Relaxed crystal structures

Y3Co2Ge3 (Cmcm), relaxed in r2SCAN:
{"group": "Cmcm", "cell": {"a": 4.191, "b": 10.47, "c": 13.938}, "sites": [["Y", "4c", 0, 0.1367, 0.25], ["Y", "8f", 0, 0.4157, 0.1096], ["Co", "8f", 0, 0.29, 0.5867], ["Ge", "4c", 0, 0.8336, 0.25], ["Ge", "8f", 0, 0.122, 0.0411]]}

Y3Co2Ge3 (Cmcm), relaxed in PBEsol:
{"group": "Cmcm", "cell": {"a": 4.119, "b": 10.315, "c": 13.83}, "sites": [["Y", "4c", 0, 0.1398, 0.25], ["Y", "8f", 0, 0.4187, 0.1095], ["Co", "8f", 0, 0.2918, 0.597], ["Ge", "4c", 0, 0.8365, 0.25], ["Ge", "8f", 0, 0.1309, 0.0389]]}

Y4CoGe8 (Pmm2), relaxed in r2SCAN:
{"group": "Pmm2", "cell": {"a": 3.967, "b": 4.08, "c": 16.257}, "sites": [["Y", "1a", 0, 0, 0], ["Y", "1b", 0, 0.5, 0.5001], ["Y", "1c", 0.5, 0, 0.2109], ["Y", "1d", 0.5, 0.5, 0.7126], ["Co", "1a", 0, 0, 0.7951], ["Ge", "1a", 0, 0, 0.3595], ["Ge", "1a", 0, 0, 0.6539], ["Ge", "1b", 0, 0.5, 0.1553], ["Ge", "1b", 0, 0.5, 0.8643], ["Ge", "1c", 0.5, 0, 0.5561], ["Ge", "1c", 0.5, 0, 0.8632], ["Ge", "1d", 0.5, 0.5, 0.0559], ["Ge", "1d", 0.5, 0.5, 0.3522]]}

Y4CoGe8 (Cm), relaxed in r2SCAN:
{"group": "Cm", "cell": {"a": 8.145, "b": 7.928, "c": 8.324, "beta": 104.04}, "sites": [["Y", "2a", 0.0528, 0, 0.2226], ["Y", "2a", 0.552, 0, 0.208], ["Y", "4b", 0.9465, 0.2488, 0.7929], ["Co", "2a", 0.1532, 0, 0.6151], ["Ge", "2a", 0.2245, 0, 0.9068], ["Ge", "2a", 0.7234, 0, 0.9031], ["Ge", "4b", 0.7747, 0.251, 0.1044], ["Ge", "2a", 0.3939, 0, 0.4993], ["Ge", "2a", 0.8536, 0, 0.4952], ["Ge", "4b", 0.1249, 0.274, 0.5048]]}
